Relaxed structures: Ga(010) on N-ended TaN(11−21) (ε-TaN structure)

The metal film is strained to fit the substrate, and the learned potential PET-MAD placed it. DFT then relaxed the substrate's upper half and the film's two nearest planes, with the rest of the film rigid.

The substrate's slab alone (60 N and 60 Ta atoms), relaxed in r2SCAN+rVV10:
120
Lattice="5.9465 0 0 -2.5642 23.5442 0 0 0 30.354" pbc="T T F"
N 3.052 0.586 5.503
Ta 0.936 1.137 5.503
N -0.17 2.947 5.5
Ta -0.413 5.121 5.502
N 3.898 6.472 5.503
Ta 1.781 7.023 5.503
N 0.675 8.833 5.5
Ta 0.432 11.007 5.502
N -1.203 12.358 5.503
Ta 2.627 12.909 5.503
N 1.521 14.719 5.5
Ta 1.278 16.893 5.502
N -0.358 18.244 5.503
Ta 3.473 18.795 5.503
N 2.367 20.605 5.5
Ta 2.123 22.779 5.502
N 1.604 5.009 5.946
N 2.45 10.895 5.946
N 3.295 16.781 5.946
N -1.806 22.667 5.946
Ta 4.017 2.227 6.273
Ta 4.863 8.114 6.273
Ta -0.238 13.999 6.273
Ta 0.607 19.886 6.273
Ta 0.992 3.452 7.27
Ta 3.235 5.393 7.268
Ta 1.837 9.338 7.27
Ta 4.081 11.279 7.268
Ta 2.683 15.224 7.27
Ta -1.02 17.165 7.268
Ta 3.528 21.11 7.27
Ta -0.174 23.051 7.268
N 1.209 1.311 7.514
N 5.324 4.874 7.514
N 2.055 7.197 7.514
N 0.223 10.76 7.514
N 2.9 13.083 7.514
N 1.069 16.646 7.514
N 3.746 18.969 7.514
N 1.914 22.532 7.514
N 3.093 3.297 7.776
N 3.938 9.183 7.776
N -1.163 15.069 7.776
N -0.317 20.955 7.776
Ta 5.368 0.669 8.24
Ta 0.267 6.555 8.24
Ta 1.113 12.441 8.24
Ta 1.958 18.327 8.24
Ta 2.4 1.805 9.216
Ta 4.664 3.767 9.216
Ta 3.246 7.691 9.216
Ta -0.437 9.653 9.216
Ta 4.091 13.577 9.216
Ta 0.409 15.539 9.216
Ta -1.009 19.463 9.216
Ta 1.255 21.425 9.216
N 0.802 3.241 9.424
N 3.47 5.553 9.424
N 1.648 9.127 9.424
N 4.315 11.439 9.424
N 2.493 15.014 9.424
N -0.786 17.325 9.424
N 3.339 20.9 9.424
N 0.06 23.211 9.424
N 4.484 1.687 9.768
N -0.616 7.573 9.768
N 0.229 13.459 9.768
N 1.075 19.345 9.768
Ta 1.688 4.902 10.216
Ta 2.535 10.788 10.211
Ta 3.382 16.672 10.212
Ta -1.718 22.558 10.214
Ta 3.848 0.139 11.135
Ta 0.169 2.102 11.132
Ta 4.682 6.027 11.139
Ta 1.009 7.989 11.134
Ta -0.41 11.912 11.138
Ta 1.857 13.874 11.135
Ta 0.436 17.797 11.137
Ta 2.704 19.759 11.134
N 4.852 3.914 11.334
N -0.244 9.801 11.339
N 0.603 15.686 11.339
N 1.449 21.571 11.336
N 2.235 1.572 11.392
N 3.07 7.455 11.384
N 3.921 13.338 11.387
N -1.179 19.225 11.389
N 5.901 0.075 11.772
N 0.787 5.961 11.772
N 1.642 11.847 11.768
N 2.489 17.731 11.768
Ta 3.097 3.226 12.203
Ta 3.928 9.119 12.157
Ta -1.17 15.004 12.162
Ta -0.321 20.889 12.168
Ta 1.646 0.193 13.048
Ta 0.089 4.239 13.113
Ta 2.474 6.075 13.056
Ta 0.951 10.12 13.135
Ta 3.333 11.96 13.051
Ta 1.799 16.002 13.135
Ta -1.767 17.845 13.051
Ta 2.647 21.883 13.129
N 4.5 5.854 13.297
N -0.588 11.723 13.296
N 0.261 17.606 13.297
N 1.109 23.482 13.293
Ta 5.008 1.406 13.605
N 2.076 4.222 13.578
Ta -0.083 7.308 13.613
N 2.947 10.1 13.558
Ta 0.768 13.19 13.616
N 3.793 15.987 13.561
Ta 1.614 19.072 13.615
N -1.307 21.875 13.564
N 4.86 3.187 14.218
N -0.102 9.057 14.325
N 0.742 14.937 14.322
N 1.565 20.825 14.305

The strained film alone (84 Ga atoms), relaxed in r2SCAN+rVV10:
84
Lattice="5.9465 0 0 -2.5642 23.5442 0 0 0 30.354" pbc="T T F"
Ga 2.396 9.119 15.011
Ga -0.682 9.336 15.15
Ga -1.316 14.002 15.115
Ga -1.216 23.148 15.055
Ga 1.597 2.33 15.244
Ga 1.794 23.283 15.154
Ga -1.604 16.555 15.294
Ga 2.177 6.464 15.511
Ga -1.797 19.216 15.598
Ga 2.907 12.461 16.311
Ga 3.906 2.503 16.427
Ga 0.659 19.335 16.483
Ga -0.02 6.289 16.804
Ga 0.41 13.163 16.891
Ga 2.352 17.549 16.915
Ga 3.469 21.459 16.89
Ga 4.01 7.892 17.041
Ga 0.986 10.652 16.998
Ga -0.059 0.982 17.073
Ga 0.257 3.76 17.069
Ga 3.561 4.961 17.107
Ga 2.787 14.958 17.113
Ga 0.767 21.742 17.133
Ga 0.208 15.661 17.2
Ga 2.475 0.572 17.378
Ga 4.302 10.644 17.351
Ga 1.523 8.233 17.634
Ga -1.044 17.806 17.745
Ga 5.799 0.833 19.539
Ga 3.342 1.404 19.539
Ga 2.885 4.196 19.539
Ga 0.427 4.768 19.539
Ga -0.03 7.559 19.539
Ga 3.459 8.131 19.539
Ga 3.001 10.923 19.539
Ga 0.544 11.495 19.539
Ga 0.087 14.286 19.539
Ga 3.575 14.858 19.539
Ga 3.118 17.65 19.539
Ga 0.661 18.222 19.539
Ga 0.204 21.013 19.539
Ga -2.254 21.585 19.539
Ga 1.369 2.514 20.964
Ga 4.858 3.086 20.964
Ga 4.4 5.878 20.964
Ga 1.943 6.45 20.964
Ga 1.486 9.241 20.964
Ga -0.972 9.813 20.964
Ga 4.517 12.605 20.964
Ga 2.06 13.177 20.964
Ga 1.603 15.968 20.964
Ga -0.855 16.54 20.964
Ga -1.312 19.331 20.964
Ga 2.176 19.903 20.964
Ga 1.719 22.695 20.964
Ga -0.738 23.267 20.964
Ga 4.342 2.514 23.321
Ga 1.884 3.086 23.321
Ga 1.427 5.878 23.321
Ga 4.916 6.45 23.321
Ga 4.459 9.241 23.321
Ga 2.001 9.813 23.321
Ga 1.544 12.605 23.321
Ga -0.914 13.177 23.321
Ga -1.371 15.968 23.321
Ga 2.118 16.54 23.321
Ga 1.661 19.331 23.321
Ga -0.797 19.903 23.321
Ga -1.254 22.695 23.321
Ga 2.235 23.267 23.321
Ga 2.826 0.832 24.746
Ga 0.368 1.404 24.746
Ga -0.089 4.196 24.746
Ga 3.4 4.768 24.746
Ga 2.943 7.559 24.746
Ga 0.485 8.131 24.746
Ga 0.028 10.923 24.746
Ga 3.517 11.495 24.746
Ga 3.06 14.286 24.746
Ga 0.602 14.858 24.746
Ga 0.145 17.65 24.746
Ga 3.634 18.222 24.746
Ga 3.177 21.013 24.746
Ga 0.719 21.585 24.746

The substrate's slab alone (60 N and 60 Ta atoms), relaxed in r2SCAN+rVV10:
120
Lattice="5.9465 0 0 -2.5642 23.5442 0 0 0 30.354" pbc="T T F"
N 3.052 0.586 5.503
Ta 0.936 1.137 5.503
N -0.17 2.947 5.5
Ta -0.413 5.121 5.502
N 3.898 6.472 5.503
Ta 1.781 7.023 5.503
N 0.675 8.833 5.5
Ta 0.432 11.007 5.502
N -1.203 12.358 5.503
Ta 2.627 12.909 5.503
N 1.521 14.719 5.5
Ta 1.278 16.893 5.502
N -0.358 18.244 5.503
Ta 3.473 18.795 5.503
N 2.367 20.605 5.5
Ta 2.123 22.779 5.502
N 1.604 5.009 5.946
N 2.45 10.895 5.946
N 3.295 16.781 5.946
N -1.806 22.667 5.946
Ta 4.017 2.227 6.273
Ta 4.863 8.114 6.273
Ta -0.238 13.999 6.273
Ta 0.607 19.886 6.273
Ta 0.992 3.452 7.27
Ta 3.235 5.393 7.268
Ta 1.837 9.338 7.27
Ta 4.081 11.279 7.268
Ta 2.683 15.224 7.27
Ta -1.02 17.165 7.268
Ta 3.528 21.11 7.27
Ta -0.174 23.051 7.268
N 1.209 1.311 7.514
N 5.324 4.874 7.514
N 2.055 7.197 7.514
N 0.223 10.76 7.514
N 2.9 13.083 7.514
N 1.069 16.646 7.514
N 3.746 18.969 7.514
N 1.914 22.532 7.514
N 3.093 3.297 7.776
N 3.938 9.183 7.776
N -1.163 15.069 7.776
N -0.317 20.955 7.776
Ta 5.368 0.669 8.24
Ta 0.267 6.555 8.24
Ta 1.113 12.441 8.24
Ta 1.958 18.327 8.24
Ta 2.4 1.805 9.216
Ta 4.664 3.767 9.216
Ta 3.246 7.691 9.216
Ta -0.437 9.653 9.216
Ta 4.091 13.577 9.216
Ta 0.409 15.539 9.216
Ta -1.009 19.463 9.216
Ta 1.255 21.425 9.216
N 0.802 3.241 9.424
N 3.47 5.553 9.424
N 1.648 9.127 9.424
N 4.315 11.439 9.424
N 2.493 15.014 9.424
N -0.786 17.325 9.424
N 3.339 20.9 9.424
N 0.06 23.211 9.424
N 4.484 1.687 9.768
N -0.616 7.573 9.768
N 0.229 13.459 9.768
N 1.075 19.345 9.768
Ta 1.689 4.9 10.219
Ta 2.535 10.787 10.219
Ta 3.38 16.672 10.219
Ta -1.721 22.559 10.219
Ta 3.845 0.138 11.139
Ta 0.166 2.102 11.135
Ta 4.69 6.024 11.139
Ta 1.011 7.989 11.135
Ta -0.411 11.91 11.139
Ta 1.857 13.874 11.135
Ta 0.435 17.796 11.139
Ta 2.703 19.761 11.135
N 4.857 3.913 11.34
N -0.244 9.8 11.34
N 0.602 15.686 11.34
N 1.447 21.572 11.34
N 2.229 1.565 11.388
N 3.075 7.451 11.388
N 3.92 13.337 11.388
N -1.181 19.223 11.388
N 5.895 0.075 11.773
N 0.794 5.962 11.773
N 1.64 11.848 11.773
N 2.485 17.734 11.773
Ta 3.085 3.231 12.163
Ta 3.931 9.117 12.163
Ta -1.17 15.003 12.163
Ta -0.325 20.889 12.163
Ta 1.643 0.185 13.055
Ta 0.104 4.229 13.137
Ta 2.488 6.071 13.055
Ta 0.95 10.115 13.137
Ta 3.334 11.957 13.055
Ta 1.796 16.001 13.137
Ta -1.767 17.843 13.055
Ta 2.641 21.887 13.137
N 4.514 5.834 13.301
N -0.587 11.72 13.301
N 0.259 17.606 13.301
N 1.105 23.492 13.301
Ta 5.026 1.413 13.618
N 2.1 4.213 13.563
Ta -0.075 7.299 13.618
N 2.945 10.099 13.563
Ta 0.771 13.185 13.618
N 3.791 15.985 13.563
Ta 1.617 19.071 13.618
N -1.31 21.871 13.563
N 5 3.159 14.321
N -0.101 9.045 14.321
N 0.744 14.932 14.321
N 1.59 20.818 14.321

The strained film alone (84 Ga atoms), relaxed in r2SCAN+rVV10:
84
Lattice="5.9465 0 0 -2.5642 23.5442 0 0 0 30.354" pbc="T T F"
Ga 4.482 1.785 15.865
Ga 1.933 2.367 15.868
Ga 1.568 5.149 15.865
Ga 4.965 5.731 15.868
Ga 4.599 8.512 15.865
Ga 2.05 9.094 15.868
Ga 1.684 11.876 15.865
Ga -0.865 12.458 15.868
Ga -1.23 15.239 15.865
Ga 2.167 15.821 15.868
Ga 1.801 18.603 15.865
Ga -0.748 19.184 15.868
Ga -1.113 21.966 15.865
Ga 2.284 22.548 15.868
Ga 2.954 0.102 17.503
Ga 0.427 0.689 17.507
Ga 0.039 3.466 17.503
Ga 3.458 4.052 17.507
Ga 3.071 6.829 17.503
Ga 0.544 7.416 17.507
Ga 0.156 10.193 17.503
Ga 3.575 10.779 17.507
Ga 3.188 13.556 17.503
Ga 0.66 14.142 17.507
Ga 0.273 16.919 17.503
Ga 3.692 17.506 17.507
Ga 3.304 20.283 17.503
Ga 0.777 20.869 17.507
Ga 5.89 0.103 19.93
Ga 3.432 0.675 19.93
Ga 2.975 3.467 19.93
Ga 0.517 4.038 19.93
Ga 0.06 6.83 19.93
Ga 3.549 7.402 19.93
Ga 3.092 10.194 19.93
Ga 0.634 10.765 19.93
Ga 0.177 13.557 19.93
Ga 3.666 14.129 19.93
Ga 3.209 16.92 19.93
Ga 0.751 17.492 19.93
Ga 0.294 20.284 19.93
Ga -2.164 20.856 19.93
Ga 1.459 1.785 21.355
Ga 4.948 2.357 21.355
Ga 4.491 5.148 21.355
Ga 2.033 5.72 21.355
Ga 1.576 8.512 21.355
Ga -0.881 9.084 21.355
Ga 4.608 11.875 21.355
Ga 2.15 12.447 21.355
Ga 1.693 15.239 21.355
Ga -0.765 15.811 21.355
Ga -1.222 18.602 21.355
Ga 2.267 19.174 21.355
Ga 1.81 21.966 21.355
Ga -0.648 22.538 21.355
Ga 4.433 1.785 23.712
Ga 1.975 2.357 23.712
Ga 1.518 5.148 23.712
Ga 5.006 5.72 23.712
Ga 4.55 8.512 23.712
Ga 2.092 9.084 23.712
Ga 1.635 11.875 23.712
Ga -0.823 12.447 23.712
Ga -1.28 15.239 23.712
Ga 2.209 15.811 23.712
Ga 1.752 18.602 23.712
Ga -0.706 19.174 23.712
Ga -1.163 21.966 23.712
Ga 2.325 22.538 23.712
Ga 2.917 0.103 25.137
Ga 0.459 0.675 25.137
Ga 0.002 3.467 25.137
Ga 3.491 4.038 25.137
Ga 3.034 6.83 25.137
Ga 0.576 7.402 25.137
Ga 0.119 10.194 25.137
Ga 3.608 10.765 25.137
Ga 3.15 13.557 25.137
Ga 0.693 14.129 25.137
Ga 0.236 16.92 25.137
Ga 3.724 17.492 25.137
Ga 3.267 20.284 25.137
Ga 0.81 20.856 25.137
